Relaxed structures: F-43m TmNiSb(110) on Fm-3m CaF2(110)

3 cells of TmNiSb(110) on 4 of CaF2(110), with [1-1-2] along [1-10]; the film is strained by +0.5% and +0.5% in the plane and −0.3% along its normal. The learned potential PET-MAD placed the film on the substrate, for up to three pairs of terminations. DFT then relaxed up to 6 Å on each side of the interface, with the rest of the substrate held and the rest of the film rigid, and the same atoms of each slab alone.

The interface (40 Ca, 80 F, 30 Ni, 30 Sb and 30 Tm atoms), relaxed in r2SCAN+rVV10:
210
Lattice="7.6747 0 0 0 10.8537 0 0 0 53.76" pbc="T T F"
F 0.003 1.426 6.707
F 3.84 1.426 6.707
F 0.003 4 6.715
F 3.841 4 6.715
F 0.003 6.853 6.707
F 3.84 6.853 6.707
F 0.003 9.427 6.715
F 3.841 9.427 6.715
Ca 1.921 2.713 6.894
Ca 5.759 2.713 6.894
Ca 1.921 8.14 6.894
Ca 5.759 8.14 6.894
Ca 0.001 0 8.566
Ca 3.839 0 8.566
Ca 0.001 5.427 8.566
Ca 3.839 5.427 8.566
F 1.921 1.349 8.669
F 5.758 1.349 8.669
F 1.921 4.078 8.671
F 5.758 4.078 8.671
F 1.921 6.775 8.669
F 5.758 6.775 8.669
F 1.921 9.505 8.671
F 5.758 9.505 8.671
F 0.001 1.355 10.552
F 3.839 1.355 10.552
Ca 1.919 2.713 10.588
Ca 5.757 2.713 10.588
F 0.001 4.071 10.553
F 3.839 4.071 10.553
F 0.001 6.782 10.552
F 3.839 6.782 10.552
Ca 1.919 8.14 10.588
Ca 5.757 8.14 10.588
F 0.001 9.498 10.553
F 3.839 9.498 10.553
Ca 0 0 12.482
Ca 3.837 0 12.482
F 1.919 1.357 12.482
F 5.756 1.357 12.482
F 1.919 4.07 12.482
F 5.756 4.07 12.482
Ca 0 5.427 12.482
Ca 3.837 5.427 12.482
F 1.919 6.784 12.482
F 5.756 6.784 12.482
F 1.919 9.497 12.482
F 5.756 9.497 12.482
F 0 1.357 14.401
F 3.837 1.357 14.401
Ca 1.919 2.713 14.401
Ca 5.756 2.713 14.401
F 0 4.07 14.401
F 3.837 4.07 14.401
F 0 6.784 14.401
F 3.837 6.784 14.401
Ca 1.919 8.14 14.401
Ca 5.756 8.14 14.401
F 0 9.497 14.401
F 3.837 9.497 14.401
Ca 0 0 16.32
Ca 3.837 0 16.32
F 1.919 1.357 16.32
F 5.756 1.357 16.32
F 1.919 4.07 16.32
F 5.756 4.07 16.32
Ca 0 5.427 16.32
Ca 3.837 5.427 16.32
F 1.919 6.784 16.32
F 5.756 6.784 16.32
F 1.919 9.497 16.32
F 5.756 9.497 16.32
F 0 1.357 18.238
F 3.837 1.357 18.238
Ca 1.919 2.713 18.238
Ca 5.756 2.713 18.238
F 0 4.07 18.238
F 3.837 4.07 18.238
F 0 6.784 18.238
F 3.837 6.784 18.238
Ca 1.919 8.14 18.238
Ca 5.756 8.14 18.238
F 0 9.497 18.238
F 3.837 9.497 18.238
F 1.91 1.377 20.096
F 5.793 4.058 20.11
Ca 7.642 5.404 20.142
F 5.757 6.784 20.111
F 1.927 9.501 20.131
Ca 0.022 0.025 20.174
Ca 3.808 0.011 20.202
F 1.869 4.098 20.154
Ca 3.87 5.41 20.153
F 1.945 6.771 20.18
F 5.755 9.516 20.179
F 5.74 1.357 20.259
F 3.917 4.02 21.911
Ca 1.944 2.776 22.005
Ca 1.937 8.095 22.012
Ca 5.793 8.129 21.997
F 7.619 6.738 22.061
F 3.774 9.424 22.12
F 0.097 9.455 22.054
F 3.561 1.249 22.178
F 0.196 1.319 22.177
Ca 5.644 2.682 22.156
F 7.512 4.024 22.17
F 4.002 6.732 22.164
F 5.648 1.064 23.582
F 2.106 4.169 23.689
Ca 0.321 5.389 23.93
F 1.926 6.933 23.856
F 5.829 9.238 23.875
Ca 7.426 10.759 23.945
Ca 4.008 10.579 24.144
Ca 3.779 5.655 24.233
F 1.784 10.15 24.528
F 4.815 3.687 24.61
F 6.11 6.333 24.657
F 3.209 1.273 25.565
Tm 4.173 2.998 26.603
Sb 6.8 1.319 26.801
Sb 1.569 4.961 26.838
Tm 6.603 6.808 26.812
Sb 4.152 8.58 26.808
Tm 1.712 10.483 26.799
Ni 6.704 9.529 26.995
Ni 1.529 2.334 27.101
Ni 4.044 5.904 27.078
Sb 2.908 1.364 29.038
Ni 5.407 2.265 29.008
Sb 5.442 4.912 28.964
Ni 0.282 5.902 29.031
Sb 0.353 8.579 28.969
Ni 2.861 9.514 29.033
Tm 5.439 10.394 29.024
Tm 0.319 3.165 29.061
Tm 2.857 6.787 29.051
Sb 6.724 1.34 31.215
Ni 1.625 2.243 31.236
Tm 4.173 3.159 31.207
Sb 1.603 4.966 31.225
Ni 4.173 5.861 31.221
Tm 6.714 6.777 31.193
Sb 4.167 8.585 31.215
Ni 6.735 9.483 31.212
Tm 1.603 10.392 31.207
Sb 2.896 1.341 33.398
Ni 5.453 2.245 33.399
Tm 0.334 3.151 33.399
Sb 5.454 4.958 33.398
Ni 0.336 5.863 33.399
Tm 2.892 6.769 33.399
Sb 0.338 8.576 33.398
Ni 2.894 9.481 33.399
Tm 5.45 10.387 33.399
Sb 6.733 1.341 35.595
Ni 1.615 2.245 35.596
Tm 4.171 3.151 35.596
Sb 1.617 4.958 35.595
Ni 4.174 5.863 35.596
Tm 6.729 6.769 35.596
Sb 4.175 8.576 35.595
Ni 6.732 9.481 35.596
Tm 1.613 10.387 35.596
Sb 2.896 1.341 37.793
Ni 5.453 2.245 37.794
Tm 0.334 3.151 37.794
Sb 5.454 4.958 37.793
Ni 0.336 5.863 37.794
Tm 2.892 6.769 37.794
Sb 0.338 8.576 37.793
Ni 2.894 9.481 37.794
Tm 5.45 10.387 37.794
Sb 6.733 1.341 39.99
Ni 1.615 2.245 39.991
Tm 4.171 3.151 39.991
Sb 1.617 4.958 39.99
Ni 4.174 5.863 39.991
Tm 6.729 6.769 39.991
Sb 4.175 8.576 39.99
Ni 6.732 9.481 39.991
Tm 1.613 10.387 39.991
Sb 2.896 1.341 42.187
Ni 5.453 2.245 42.188
Tm 0.334 3.151 42.188
Sb 5.454 4.958 42.187
Ni 0.336 5.863 42.188
Tm 2.892 6.769 42.188
Sb 0.338 8.576 42.187
Ni 2.894 9.481 42.188
Tm 5.45 10.387 42.188
Sb 6.741 1.334 44.446
Ni 1.594 2.259 44.429
Tm 4.17 3.151 44.425
Sb 1.625 4.952 44.446
Ni 4.152 5.877 44.429
Tm 6.729 6.769 44.425
Sb 4.183 8.569 44.446
Ni 6.71 9.495 44.429
Tm 1.612 10.386 44.425
Ni 5.399 2.279 46.494
Ni 0.282 5.897 46.494
Ni 2.841 9.514 46.494
Sb 2.939 1.305 46.742
Tm 0.374 3.121 46.692
Sb 5.497 4.923 46.742
Tm 2.933 6.739 46.692
Sb 0.381 8.541 46.742
Tm 5.491 10.357 46.692

The strained slab of F-43m TmNiSb(110) alone (30 Ni, 30 Sb and 30 Tm atoms), relaxed in r2SCAN+rVV10:
90
Lattice="7.6747 0 0 0 10.8537 0 0 0 33.6" pbc="T T F"
Sb 6.721 1.369 6.856
Sb 1.604 4.987 6.856
Sb 4.162 8.605 6.856
Tm 4.146 3.19 6.978
Tm 6.704 6.808 6.978
Tm 1.588 10.425 6.978
Ni 1.567 2.299 7.139
Ni 4.125 5.917 7.139
Ni 6.684 9.535 7.139
Sb 2.884 1.369 9.129
Ni 5.382 2.321 9.142
Tm 0.307 3.193 9.121
Sb 5.442 4.987 9.129
Ni 0.266 5.939 9.142
Tm 2.865 6.811 9.121
Sb 0.326 8.605 9.129
Ni 2.824 9.556 9.142
Tm 5.423 10.429 9.121
Sb 6.702 1.384 11.328
Ni 1.599 2.283 11.335
Tm 4.139 3.198 11.328
Sb 1.585 5.002 11.328
Ni 4.157 5.9 11.335
Tm 6.698 6.816 11.328
Sb 4.144 8.62 11.328
Ni 6.715 9.518 11.335
Tm 1.581 10.434 11.328
Sb 2.872 1.381 13.52
Ni 5.429 2.286 13.521
Tm 0.31 3.192 13.521
Sb 5.43 4.999 13.52
Ni 0.313 5.904 13.521
Tm 2.868 6.81 13.521
Sb 0.314 8.617 13.52
Ni 2.871 9.522 13.521
Tm 5.426 10.428 13.521
Sb 6.71 1.381 15.717
Ni 1.592 2.286 15.718
Tm 4.147 3.192 15.718
Sb 1.593 4.999 15.717
Ni 4.15 5.904 15.718
Tm 6.705 6.81 15.718
Sb 4.151 8.617 15.717
Ni 6.708 9.522 15.718
Tm 1.589 10.428 15.718
Sb 2.872 1.381 17.914
Ni 5.429 2.286 17.915
Tm 0.31 3.192 17.915
Sb 5.43 4.999 17.914
Ni 0.313 5.904 17.915
Tm 2.868 6.81 17.915
Sb 0.314 8.617 17.914
Ni 2.871 9.522 17.915
Tm 5.426 10.428 17.915
Sb 6.71 1.381 20.112
Ni 1.592 2.286 20.113
Tm 4.147 3.192 20.113
Sb 1.593 4.999 20.112
Ni 4.15 5.904 20.113
Tm 6.705 6.81 20.113
Sb 4.151 8.617 20.112
Ni 6.708 9.522 20.113
Tm 1.589 10.428 20.113
Sb 2.872 1.381 22.309
Ni 5.429 2.286 22.31
Tm 0.31 3.192 22.31
Sb 5.43 4.999 22.309
Ni 0.313 5.904 22.31
Tm 2.868 6.81 22.31
Sb 0.314 8.617 22.309
Ni 2.871 9.522 22.31
Tm 5.426 10.428 22.31
Tm 4.147 3.192 24.547
Tm 6.705 6.809 24.547
Tm 1.589 10.427 24.547
Sb 6.717 1.375 24.568
Ni 1.57 2.3 24.551
Sb 1.601 4.992 24.568
Ni 4.128 5.918 24.551
Sb 4.159 8.61 24.568
Ni 6.687 9.536 24.551
Ni 5.375 2.32 26.616
Ni 0.259 5.938 26.616
Ni 2.817 9.555 26.616
Tm 0.351 3.162 26.814
Tm 2.909 6.78 26.814
Tm 5.467 10.398 26.814
Sb 2.915 1.346 26.864
Sb 5.474 4.964 26.864
Sb 0.357 8.582 26.864
